Relaxed structures from a DFT study of F on O's site in a stack of amorphous Ta2O5 between TiN(001) electrodes with 5.2 more O per nm²

They can include metastable forms and reference structures, such as a clean host or a free molecule. Learned potentials proposed many of the starting structures, and made any amorphous part.

A periodic cell (FN65O111Ta40Ti65), relaxed in r2SCAN:
282
Lattice="10.79 0 0 0 10.79 0 -1.1909 1.031 29.9205" pbc="T T T"
Ti 9.657 1.35 0.03
Ti 6.349 7.133 0.031
Ti 10.461 7.896 0.014
Ti 7.971 9.617 -0.001
Ti 0.616 3.793 0.114
Ti 1.35 10.435 0.13
Ti 7.143 2.924 0.15
N 2.62 4.212 0.217
N 0.11 5.883 0.229
N 8.409 7.5 0.225
N 7.572 0.87 0.297
N 0.983 1.727 0.28
N 5.06 2.53 0.262
N 9.237 3.348 0.294
N 6.773 5.015 0.27
N 4.226 6.736 0.254
N 1.81 8.379 0.272
N 5.946 9.217 0.264
N 10.08 10.014 0.275
N 3.428 0.094 0.373
Ti 5.514 0.486 0.388
N 5.515 0.481 2.328
N 9.67 1.308 2.319
Ti 0.963 1.733 2.347
N 7.164 2.963 2.303
Ti 9.25 3.395 2.342
N 0.539 3.806 2.283
Ti 2.615 4.214 2.32
N 4.678 4.635 2.286
Ti 6.763 5.062 2.319
N 8.832 5.452 2.297
Ti 0.113 5.881 2.308
N 2.188 6.288 2.299
Ti 4.246 6.697 2.296
N 6.338 7.109 2.281
Ti 8.417 7.516 2.316
N 10.491 7.939 2.285
Ti 1.802 8.346 2.323
N 3.854 8.779 2.32
N 8.004 9.598 2.302
Ti 10.08 10.011 2.332
N 1.352 10.433 2.298
Ti 7.638 0.88 2.381
N 3.02 2.148 2.372
Ti 5.046 2.597 2.368
Ti 5.924 9.14 2.362
Ti 3.394 10.861 2.386
Ti 5.524 0.478 4.417
N 0.944 1.725 4.449
Ti 7.172 2.978 4.449
Ti 0.526 3.814 4.435
N 2.61 4.22 4.428
Ti 4.685 4.636 4.442
Ti 8.827 5.457 4.438
N 0.11 5.874 4.424
N 4.269 6.701 4.436
Ti 6.347 7.114 4.43
N 8.411 7.529 4.442
N 1.773 8.361 4.427
Ti 8.004 9.602 4.449
N 10.071 10.024 4.447
Ti 1.356 10.43 4.43
N 7.593 0.894 4.48
Ti 9.655 1.316 4.46
Ti 3.029 2.146 4.517
N 5.101 2.56 4.47
N 9.246 3.389 4.458
N 6.757 5.045 4.464
Ti 2.186 6.29 4.465
Ti 10.479 7.935 4.454
Ti 3.856 8.772 4.473
N 5.931 9.187 4.455
N 3.437 10.852 4.471
Ti 0.914 1.699 6.548
Ti 2.626 4.23 6.539
Ti 0.073 5.87 6.532
Ti 4.309 6.678 6.549
Ti 1.771 8.378 6.521
N 5.524 0.483 6.585
Ti 7.602 0.892 6.585
N 9.654 1.319 6.622
N 3.031 2.139 6.621
Ti 5.149 2.573 6.582
N 7.18 2.981 6.635
Ti 9.219 3.404 6.584
N 0.528 3.804 6.574
N 4.696 4.626 6.607
Ti 6.764 5.067 6.614
N 8.82 5.468 6.576
N 2.19 6.289 6.589
N 6.341 7.114 6.592
Ti 8.378 7.517 6.584
N 10.476 7.952 6.582
N 3.856 8.767 6.578
Ti 5.947 9.193 6.57
N 8.004 9.612 6.607
Ti 10.065 10.042 6.552
N 1.357 10.438 6.577
Ti 3.445 10.846 6.557
N 0.973 1.71 8.597
Ti 3.021 2.13 8.608
N 9.266 3.428 8.619
N 2.615 4.206 8.572
N 0.097 5.882 8.604
N 4.266 6.674 8.642
N 8.392 7.532 8.638
N 1.756 8.354 8.564
N 5.921 9.193 8.586
N 10.071 10.055 8.648
N 3.438 10.862 8.624
N 7.6 0.904 8.697
N 5.12 2.546 8.671
N 6.749 5.076 8.724
Ti 2.191 6.276 8.736
Ti -0.266 7.968 8.711
Ti 3.824 8.733 8.704
Ti 0.528 3.835 8.761
Ti 9.7 1.311 8.93
Ti 7.221 3.005 8.916
Ti 8.004 9.618 8.945
Ti 1.347 10.445 8.923
Ti 5.526 0.465 8.965
Ti 4.63 4.588 9.003
Ti 6.287 7.14 9.038
Ti 8.85 5.545 9.137
O 3.64 8.808 10.529
O 0.656 3.732 10.557
O -0.296 8.005 10.566
O 7.52 3.168 10.729
O 2.178 6.15 10.651
O 7.774 9.526 10.743
O 1.617 10.452 10.684
O 5.258 10.996 10.705
O 10.005 1.49 10.765
O 4.286 4.279 10.781
O 6.171 7.462 10.798
O 9.004 5.843 10.895
O 3.229 1.701 11.202
Ta 3.451 10.434 11.406
Ta 0.194 2.555 11.977
Ta 9.871 7.266 12.103
Ta 6.697 8.798 12.176
Ta 3.938 3.09 12.288
Ta 2.174 5.686 12.393
O 5.757 2.764 12.516
Ta 7.556 3.474 12.589
O 9.575 3.484 12.693
O 1.996 3.707 12.666
O 4.775 9.496 12.677
O 0.362 6.03 12.843
O 8.164 7.771 12.839
O -0.071 8.744 13.016
O 0.786 1.106 13.093
O 2.874 7.253 13.091
O 6.976 5.126 13.243
O 2.572 10.023 13.194
O 4.108 4.998 13.331
O 7.082 10.364 13.254
O 5.631 7.563 13.638
O 3.806 2.052 14.048
O 7.801 2.221 13.995
Ta 0.66 10.179 13.992
Ta 3.788 8.583 14.131
O 9.539 10.686 14.212
Ta 5.548 5.773 14.453
Ta 7.867 11.266 14.717
O 1.684 8.56 15.006
O 5.64 3.984 15.386
O 4.209 6.892 15.488
O 4.281 9.751 15.553
O 6.034 1.069 15.718
Ta 4.575 2.449 15.656
O 7.072 6.332 15.835
O 9.772 7.931 15.827
O 7.241 9.682 15.828
O 0.666 10.8 15.82
O 3.091 3.601 16.183
O 1.037 5.773 16.444
O 8.898 1.149 16.529
Ta 0.882 7.587 16.527
Ta 8.019 8.049 16.496
O 0.506 2.904 16.99
Ta 5.394 10.308 17.047
Ta 0.076 1.14 17.224
O 4.163 1.266 17.26
O 5.756 8.392 17.276
O 2.573 8.038 17.372
O 7.637 3.345 17.531
Ta 1.997 4.2 17.581
O 5.327 5.468 17.564
Ta 4.189 7.058 17.59
Ta 7.132 5.157 17.711
O 8.444 6.574 17.89
O 8.554 9.011 18.014
O 2.954 5.651 18.182
O 0.157 7.839 18.314
O 6.713 11.179 18.255
O 1.552 11.347 18.271
Ta 8.061 1.647 18.352
O 2.958 2.957 18.663
O 4.119 10.105 18.65
O 9.791 1.041 18.833
Ta 3.166 1.136 19.098
O 4.557 7.6 19.343
F 0.814 4.25 19.351
Ta 9.375 7.846 19.38
O 7.051 5.179 19.552
O 7.983 2.413 20.123
O 7.439 8.031 20.195
Ta 3.576 8.885 20.349
O 4.606 1.253 20.445
O 9.247 6.323 20.492
O 1.812 2.025 20.703
O 2.414 10.479 20.662
O 9.711 9.11 20.803
O 2.813 4.749 20.867
Ta 7.34 6.32 21.168
O 2.705 7.498 21.195
O 7.043 10.636 21.28
Ta 1.295 3.77 21.408
O 5.42 6.082 21.425
O -0.603 3.637 21.465
O 4.717 9.359 21.687
Ta 8.374 3.091 21.875
Ta 8.147 9.242 21.873
Ta 5.558 0.824 22.052
Ta 3.712 5.932 22.107
Ta 2.011 0.787 22.322
O 7.81 4.794 22.302
O 6.551 2.311 22.389
O 7.574 7.609 22.659
O 1.439 5.426 22.89
O 3.819 1.53 22.963
O 1.743 2.756 23.023
O 0.353 11.29 22.986
O 4.02 4.481 23.298
O 9.006 2.158 23.378
O 4.033 7.336 23.432
O 2.661 10.021 23.396
O 8.842 10.092 23.367
O 5.611 10.465 23.682
Ta 4.224 9.171 23.863
Ta 3.391 2.98 24.395
Ta 9.641 11.513 24.46
Ta 1.212 5.743 24.732
O 0.479 7.543 24.921
O 2.2 4.093 25.257
O 5.06 3.172 25.397
O -0.368 4.998 25.376
O 0.264 1.378 25.567
O 2.941 1.458 25.576
O 4.22 8.797 25.695
O 8.313 1.188 25.795
O 2.619 6.549 25.786
O 7.821 4.256 25.887
O 9.582 9.973 25.876
O 5.471 6.05 26.016
O 1.334 9.819 26.237
O 9.251 7.19 26.409
Ta 6.064 4.309 26.45
Ta -0.034 8.522 26.473
Ta 4.124 7.133 26.74
Ta 9.119 5.414 26.774
Ta 1.662 11.647 26.826
Ta 8.812 11.143 27.455
O 1.92 2.495 28.013
O 7.6 5.957 28.027
O 0.862 7.637 27.986
O 3.574 5.868 28.13
O 9.408 9.215 28.142
O 7.091 10.666 28.113
O -0.04 11.442 28.122
O 8.563 2.164 28.191
O 5.832 3.769 28.168
O -0.616 4.827 28.166
O 4.964 8.118 28.163
O 2.708 10.535 28.159
Ti 1.856 3.05 29.695
Ti 7.606 6.381 29.779
Ti 1.019 7.412 29.782
Ti 2.688 9.923 29.819
Ti 3.454 5.636 29.914

A periodic cell (FN65O111Ta40Ti65), relaxed in r2SCAN:
282
Lattice="10.79 0 0 0 10.79 0 -1.1909 1.031 29.9205" pbc="T T T"
Ti 9.652 1.351 0.043
Ti 10.45 7.91 0.023
Ti 7.136 2.917 0.11
Ti 0.606 3.789 0.113
Ti 6.358 7.149 0.104
Ti 1.338 10.438 0.127
N 2.619 4.215 0.226
N 8.412 7.515 0.248
N 7.568 0.873 0.306
N 0.972 1.729 0.297
N 5.065 2.53 0.269
N 9.231 3.345 0.31
N 6.776 5.011 0.294
N 0.098 5.885 0.257
N 4.232 6.734 0.261
N 1.8 8.387 0.286
N 5.946 9.219 0.284
N 10.071 10.02 0.298
N 3.42 0.096 0.389
Ti 5.51 0.481 0.397
N 5.509 0.482 2.337
N 9.664 1.309 2.332
N 7.159 2.961 2.315
N 0.533 3.806 2.299
Ti 2.615 4.212 2.324
N 4.675 4.634 2.305
Ti 6.761 5.05 2.329
N 8.828 5.453 2.326
Ti 0.106 5.878 2.319
N 2.183 6.287 2.31
Ti 4.241 6.693 2.311
N 6.336 7.108 2.296
Ti 8.419 7.518 2.336
N 10.486 7.941 2.301
Ti 1.793 8.351 2.332
N 3.849 8.779 2.332
N 7.999 9.601 2.321
Ti 10.073 10.013 2.346
N 1.345 10.434 2.31
Ti 7.631 0.887 2.392
Ti 0.954 1.733 2.36
N 3.016 2.149 2.38
Ti 5.049 2.599 2.374
Ti 9.239 3.396 2.354
Ti 5.921 9.148 2.376
Ti 3.387 10.861 2.395
Ti 5.516 0.474 4.426
N 2.604 4.217 4.435
N 0.104 5.871 4.437
N 4.262 6.698 4.446
Ti 6.341 7.113 4.435
N 1.766 8.359 4.437
Ti 1.349 10.43 4.444
N 7.585 0.892 4.488
Ti 9.648 1.315 4.473
N 0.938 1.724 4.46
Ti 3.023 2.146 4.526
N 5.095 2.557 4.477
Ti 7.164 2.974 4.471
N 9.239 3.386 4.47
Ti 0.521 3.811 4.452
Ti 4.678 4.633 4.461
N 6.75 5.042 4.478
Ti 8.822 5.453 4.459
Ti 2.179 6.284 4.476
N 8.406 7.527 4.457
Ti 10.473 7.933 4.471
Ti 3.848 8.768 4.483
N 5.924 9.185 4.467
Ti 7.998 9.603 4.465
N 10.065 10.023 4.459
N 3.429 10.85 4.481
Ti 2.615 4.225 6.548
Ti 0.067 5.864 6.545
Ti 1.764 8.375 6.531
N 5.515 0.478 6.595
Ti 7.592 0.891 6.591
N 9.646 1.314 6.636
Ti 0.905 1.695 6.558
N 3.023 2.134 6.626
Ti 5.14 2.566 6.59
Ti 9.214 3.399 6.596
N 0.52 3.798 6.59
N 4.687 4.62 6.626
Ti 6.755 5.06 6.626
N 8.812 5.462 6.604
N 2.181 6.284 6.598
Ti 4.302 6.673 6.557
N 6.332 7.109 6.6
Ti 8.368 7.511 6.591
N 10.469 7.948 6.594
N 3.846 8.762 6.587
Ti 5.933 9.189 6.577
N 7.996 9.608 6.617
Ti 10.063 10.039 6.56
N 1.35 10.433 6.588
Ti 3.434 10.84 6.564
N 7.171 2.976 6.651
N 0.965 1.703 8.607
Ti 3.013 2.126 8.603
N 9.258 3.421 8.637
N 2.604 4.199 8.581
N 0.088 5.874 8.618
N 8.384 7.523 8.641
N 1.746 8.349 8.575
N 5.907 9.187 8.587
N 3.426 10.856 8.639
N 7.59 0.896 8.698
N 5.107 2.535 8.684
N 6.74 5.066 8.739
Ti 2.179 6.267 8.733
N 4.254 6.667 8.653
Ti -0.274 7.963 8.71
Ti 3.812 8.723 8.707
N 10.066 10.05 8.652
Ti 0.52 3.825 8.78
Ti 9.692 1.301 8.933
Ti 7.204 2.985 8.911
Ti 8 9.616 8.912
Ti 1.339 10.438 8.932
Ti 5.513 0.453 8.97
Ti 4.618 4.584 8.996
Ti 6.279 7.138 9.047
Ti 8.836 5.532 9.1
O 3.632 8.789 10.541
O 0.655 3.695 10.578
O -0.319 8.017 10.581
O 7.503 3.1 10.738
O 2.145 6.14 10.652
O 7.784 9.53 10.714
O 1.602 10.435 10.699
O 5.248 10.961 10.712
O 10.006 1.45 10.781
O 4.251 4.264 10.79
O 6.163 7.478 10.793
O 8.986 5.83 10.895
O 3.222 1.67 11.265
Ta 3.437 10.41 11.415
Ta 0.187 2.507 11.992
Ta 9.815 7.219 12.064
Ta 6.696 8.862 12.147
Ta 3.912 3.097 12.292
Ta 2.132 5.686 12.392
O 5.719 2.763 12.536
Ta 7.547 3.435 12.584
O 9.556 3.428 12.711
O 1.976 3.718 12.692
O 4.757 9.518 12.702
O 0.325 6.023 12.841
O 8.158 7.82 12.825
O -0.058 8.709 13.045
O 0.85 1.099 13.12
O 2.849 7.26 13.076
O 7.047 10.451 13.15
O 6.999 5.129 13.204
O 2.542 9.979 13.219
O 4.093 5.011 13.322
O 5.64 7.57 13.583
O 7.716 2.239 14.026
Ta 0.638 10.134 13.96
O 9.551 10.816 14.005
Ta 3.79 8.556 14.125
O 3.764 2.192 14.166
Ta 5.561 5.78 14.344
Ta 7.908 11.242 14.668
O 1.741 8.459 15.095
O 5.693 4.037 15.42
O 4.226 6.919 15.414
O 7.49 9.49 15.53
O 4.176 9.73 15.6
O 5.921 1.01 15.721
Ta 4.616 2.533 15.726
O 9.817 7.649 15.716
O 6.901 6.312 15.85
O 0.393 10.407 15.875
O 1.011 5.556 16.068
O 0.749 2.456 16.269
O 8.825 1.123 16.401
O 3.251 3.812 16.373
Ta 0.879 7.401 16.446
Ta 8.06 7.91 16.351
Ta 1.537 3.941 17.048
Ta 5.219 10.452 17.086
Ta -0.021 0.876 17.191
O 5.774 8.538 17.205
O 4.093 1.406 17.364
Ta 4.434 7.172 17.448
O 2.57 7.377 17.447
O 7.45 3.21 17.529
Ta 7.026 5.021 17.703
O 5.13 5.464 17.673
O 8.434 6.311 17.782
O 8.474 8.783 17.908
F 10.051 2.647 18.209
O 0.116 7.727 18.184
O 6.676 11.136 18.182
O 1.486 11.259 18.227
Ta 8.13 1.514 18.34
O 2.333 2.922 18.646
O 3.953 10.091 18.588
O 9.599 11.114 18.628
O 0.804 4.781 18.653
Ta 3.051 1.097 19.207
O 4.547 7.606 19.272
Ta 9.33 7.668 19.314
O 6.956 5.046 19.522
O 8.13 2.242 20.085
O 7.405 7.876 20.102
Ta 1.222 3.745 20.198
O 4.64 1.278 20.306
Ta 3.57 8.832 20.349
O 9.194 6.173 20.396
O 2.465 10.454 20.648
O 1.904 1.934 20.742
O 9.674 8.942 20.733
O 2.487 4.796 20.945
O -0.43 3.522 21.115
Ta 7.222 6.234 21.149
O 7.037 10.529 21.113
O 2.69 7.474 21.173
O 5.342 5.989 21.394
O 4.742 9.327 21.645
Ta 8.568 3.051 21.782
Ta 8.128 9.183 21.806
Ta 5.628 0.84 21.959
O 7.924 4.724 22.204
Ta 3.598 5.908 22.225
O 6.739 2.241 22.26
Ta 2.047 0.78 22.444
O 7.504 7.556 22.589
O 4 1.477 22.89
O 0.386 11.079 23.017
O 4.021 4.357 23.193
O 1.818 5.915 23.225
O 9.206 2.178 23.298
O 8.798 10.102 23.274
O 1.81 2.45 23.352
O 4.211 7.321 23.399
O 2.808 10.031 23.472
O 5.802 10.423 23.555
Ta 4.405 9.167 23.814
Ta 3.353 2.946 24.396
Ta 9.691 11.463 24.413
Ta 1.377 5.892 24.977
O 0.453 7.61 25.011
O 5.171 3.051 25.304
O 2.448 4.243 25.367
O 0.306 1.326 25.538
O -0.254 5.03 25.462
O 4.555 8.771 25.642
O 8.361 1.231 25.745
O 3.02 1.457 25.69
O 9.558 9.977 25.846
O 7.868 4.253 25.875
O 5.496 5.941 25.979
O 2.652 6.858 26.019
O 1.32 9.818 26.321
Ta 6.089 4.196 26.387
O 9.209 7.198 26.419
Ta -0.077 8.552 26.539
Ta 9.158 5.411 26.743
Ta 4.326 7.184 26.766
Ta 1.679 11.652 26.846
Ta 8.799 11.19 27.417
O 1.887 2.509 28.04
O 0.786 7.606 28.045
O 5.844 3.736 28.144
O 3.692 5.866 28.138
O 7.627 5.98 28.061
O 9.37 9.253 28.148
O 7.086 10.704 28.103
O -0.069 11.463 28.126
O 8.546 2.183 28.194
O -0.634 4.822 28.194
O 5.058 8.149 28.203
O 2.725 10.538 28.191
Ti 1.851 3.059 29.719
Ti 7.611 6.382 29.776
Ti 1.004 7.397 29.817
Ti 2.683 9.918 29.841
Ti 3.475 5.654 29.882
Ti 6.784 10.656 29.911

A periodic cell (FN65O111Ta40Ti65), relaxed in HSE06:
282
Lattice="10.79 0 0 0 10.79 0 -1.1909 1.031 29.9205" pbc="T T T"
Ti 4.651 4.631 0.014
Ti 6.37 7.159 0.047
Ti 7.983 9.653 0.041
Ti 9.669 1.38 0.058
Ti 0.658 3.832 0.122
Ti 10.474 7.9 0.053
Ti 7.139 2.917 0.168
N 2.636 4.226 0.232
N 0.125 5.897 0.247
N 8.422 7.514 0.247
Ti 1.362 10.425 0.153
N 7.59 0.887 0.307
N 1 1.748 0.302
N 5.083 2.542 0.279
N 9.252 3.362 0.315
N 6.793 5.034 0.29
N 4.25 6.748 0.273
N 1.829 8.406 0.289
N 5.967 9.233 0.279
N 10.108 10.031 0.284
N 3.453 0.11 0.396
Ti 5.547 0.497 0.418
N 5.535 0.498 2.323
N 9.689 1.321 2.304
Ti 0.969 1.728 2.345
N 7.184 2.976 2.296
Ti 9.274 3.409 2.344
N 0.555 3.824 2.275
Ti 2.626 4.21 2.334
N 4.694 4.648 2.272
Ti 6.787 5.107 2.319
N 8.852 5.467 2.285
Ti 0.112 5.905 2.326
N 2.207 6.306 2.295
Ti 4.294 6.684 2.305
N 6.354 7.123 2.261
Ti 8.406 7.527 2.321
N 10.509 7.955 2.278
Ti 1.85 8.388 2.342
N 3.874 8.796 2.307
N 8.026 9.614 2.299
Ti 10.139 10.03 2.338
N 1.37 10.447 2.277
Ti 3.366 0.113 2.397
Ti 7.686 0.889 2.402
N 3.041 2.17 2.354
Ti 5.066 2.653 2.385
Ti 5.92 9.116 2.377
Ti 5.572 0.485 4.415
Ti 9.635 1.349 4.429
N 0.965 1.745 4.431
N 5.115 2.572 4.445
Ti 7.165 2.954 4.432
N 9.262 3.404 4.438
Ti 0.565 3.877 4.42
N 2.633 4.237 4.407
Ti 4.679 4.649 4.421
N 6.774 5.054 4.445
Ti 8.888 5.454 4.42
N 0.128 5.886 4.406
Ti 2.166 6.312 4.438
N 4.284 6.724 4.424
Ti 6.384 7.153 4.404
N 8.434 7.543 4.427
Ti 10.495 7.9 4.429
N 1.788 8.372 4.414
Ti 3.885 8.788 4.446
N 5.955 9.202 4.439
Ti 8.009 9.657 4.429
N 10.083 10.037 4.431
Ti 1.371 10.417 4.401
N 3.461 10.857 4.446
N 7.611 0.912 4.462
Ti 3.075 2.157 4.497
N 5.544 0.495 6.541
Ti 7.646 0.894 6.523
Ti 0.911 1.682 6.502
Ti 5.177 2.61 6.521
Ti 9.232 3.414 6.548
N 0.545 3.82 6.537
Ti 2.636 4.22 6.489
Ti 0.078 5.889 6.48
Ti 4.358 6.662 6.507
Ti 8.369 7.527 6.546
N 10.501 7.965 6.543
Ti 1.818 8.421 6.476
Ti 5.927 9.179 6.523
Ti 10.124 10.065 6.512
Ti 3.417 10.885 6.506
N 9.669 1.33 6.589
N 3.046 2.159 6.582
N 7.203 2.991 6.602
N 4.712 4.635 6.584
Ti 6.791 5.099 6.575
N 8.844 5.482 6.551
N 2.214 6.295 6.563
N 6.356 7.13 6.574
N 3.869 8.777 6.55
N 8.021 9.624 6.579
N 1.375 10.445 6.554
N 1.007 1.715 8.531
Ti 3.047 2.142 8.535
N 2.63 4.216 8.521
N 1.78 8.364 8.515
N 5.93 9.201 8.528
N 3.437 10.882 8.545
N 7.623 0.914 8.647
N 5.131 2.55 8.593
N 9.276 3.434 8.56
N 0.125 5.894 8.555
N 4.288 6.692 8.589
N 8.411 7.544 8.572
N 10.094 10.066 8.585
Ti 0.568 3.862 8.704
N 6.77 5.086 8.655
Ti 2.208 6.286 8.729
Ti -0.232 7.958 8.655
Ti 3.834 8.737 8.678
Ti 7.225 2.984 8.848
Ti 8.026 9.655 8.842
Ti 5.535 0.475 8.893
Ti 9.696 1.334 8.894
Ti 4.645 4.587 8.914
Ti 1.366 10.457 8.868
Ti 6.308 7.157 8.952
Ti 8.876 5.545 9.051
O 0.637 3.716 10.469
O -0.247 7.985 10.483
O 3.657 8.863 10.477
O 1.644 10.455 10.614
O 5.217 11.045 10.613
O 10.018 1.502 10.676
O 7.494 3.138 10.669
O 4.351 4.2 10.665
O 2.271 6.154 10.675
O 6.202 7.459 10.696
O 7.775 9.565 10.666
O 9.033 5.843 10.779
O 3.198 1.702 11.222
Ta 3.44 10.478 11.395
Ta 0.213 2.561 11.927
Ta 9.901 7.261 12.022
Ta 6.754 8.788 12.053
Ta 3.951 3.153 12.237
Ta 2.193 5.705 12.423
O 5.738 2.732 12.501
Ta 7.551 3.399 12.523
O 9.561 3.442 12.631
O 1.934 3.714 12.58
O 4.847 9.533 12.587
O 8.169 7.72 12.707
O 0.338 6.025 12.793
O -0.1 8.773 12.897
O 0.721 1.056 12.973
O 4.005 4.992 13.179
O 6.982 5.041 13.194
O 2.6 9.95 13.186
O 2.726 7.288 13.29
O 7.138 10.253 13.287
O 5.578 7.502 13.445
O 7.816 2.112 13.906
O 3.774 2.053 13.994
Ta 3.948 8.543 14.008
Ta 0.633 10.154 13.969
O 9.537 10.559 14.34
Ta 5.69 5.791 14.481
Ta 7.859 11.213 14.724
O 1.214 8.653 15.172
O 5.5 4.003 15.313
O 4.292 6.878 15.443
O 4.271 9.664 15.505
Ta 4.503 2.427 15.6
O 7.035 6.482 15.591
O 5.978 1.045 15.673
O 0.779 11.173 15.653
O 7.212 9.699 15.913
O 9.588 7.823 16.017
O 2.971 3.485 16.148
O 8.874 1.165 16.534
O 0.959 5.713 16.517
Ta 0.727 7.525 16.637
Ta 7.849 8.026 16.621
Ta 5.348 10.32 17.006
O 0.391 2.965 17.109
Ta 0.054 1.174 17.162
O 4.127 1.219 17.22
O 2.507 7.94 17.323
O 5.729 8.374 17.27
Ta 4.158 7.045 17.535
Ta 1.962 4.157 17.567
O 5.49 5.537 17.609
O 7.601 3.243 17.678
O 8.262 6.452 18.006
O 3.055 5.555 18.06
Ta 7.11 4.984 18.193
O 8.395 8.902 18.192
O 6.663 11.127 18.248
O 1.521 11.341 18.232
Ta 8.073 1.517 18.421
O 0.046 7.764 18.435
O 4.069 10.084 18.625
O 2.929 2.912 18.65
O 9.778 0.837 18.782
Ta 3.117 1.089 19.072
O 4.464 7.584 19.296
F 0.836 4.297 19.383
Ta 9.268 7.789 19.515
O 6.969 4.901 19.975
O 8.085 2.282 20.187
O 4.57 1.207 20.446
O 7.373 7.966 20.414
Ta 3.552 8.873 20.357
O 9.134 6.256 20.608
O 1.766 2.022 20.709
O 2.391 10.471 20.656
O 2.801 4.749 20.901
O 9.651 9.048 20.906
O 2.673 7.503 21.19
Ta 1.286 3.76 21.416
O 7.03 10.604 21.362
O -0.608 3.662 21.512
Ta 7.31 6.301 21.482
O 5.391 6.153 21.559
O 4.682 9.333 21.706
Ta 8.373 3.077 21.925
Ta 5.519 0.828 22.049
Ta 8.111 9.229 21.998
Ta 3.645 5.937 22.168
Ta 1.993 0.798 22.326
O 6.52 2.316 22.341
O 7.834 4.759 22.53
O 1.479 5.474 22.939
O 7.574 7.605 22.882
O 3.803 1.533 22.975
O 1.75 2.767 23.027
O 0.351 11.321 23.005
O 4.011 4.483 23.321
O 8.976 2.111 23.377
O 2.637 10.044 23.408
O 8.865 10.085 23.44
O 3.916 7.351 23.472
O 5.571 10.463 23.682
Ta 4.183 9.182 23.875
Ta 3.38 2.983 24.421
Ta 9.658 11.515 24.535
Ta 1.228 5.777 24.784
O 0.51 7.568 24.991
O 2.206 4.103 25.268
O 5.058 3.179 25.405
O -0.348 5.037 25.423
O 0.288 1.382 25.595
O 2.944 1.48 25.617
O 4.228 8.786 25.701
O 8.35 1.22 25.846
O 7.826 4.303 25.927
O 2.627 6.543 25.864
O 9.593 10 25.933
O 5.475 6.047 26.058
O 1.335 9.841 26.295
O 9.264 7.221 26.435
Ta 6.065 4.305 26.462
Ta -0.021 8.542 26.544
Ta 9.124 5.454 26.812
Ta 4.143 7.146 26.776
Ta 1.68 11.661 26.881
Ta 8.828 11.155 27.518
O 0.864 7.659 28.04
O 1.941 2.502 28.067
O 7.642 6 28.082
O 8.577 2.176 28.235
O 5.849 3.791 28.182
O -0.608 4.852 28.192
O 3.602 5.884 28.171
O 4.971 8.139 28.188
O 9.428 9.236 28.183
O 2.722 10.557 28.202
O 7.108 10.686 28.159
O -0.021 11.466 28.152
Ti 1.89 3.049 29.742
Ti 7.629 6.384 29.827
Ti 1.029 7.444 29.838
Ti 2.711 9.947 29.858
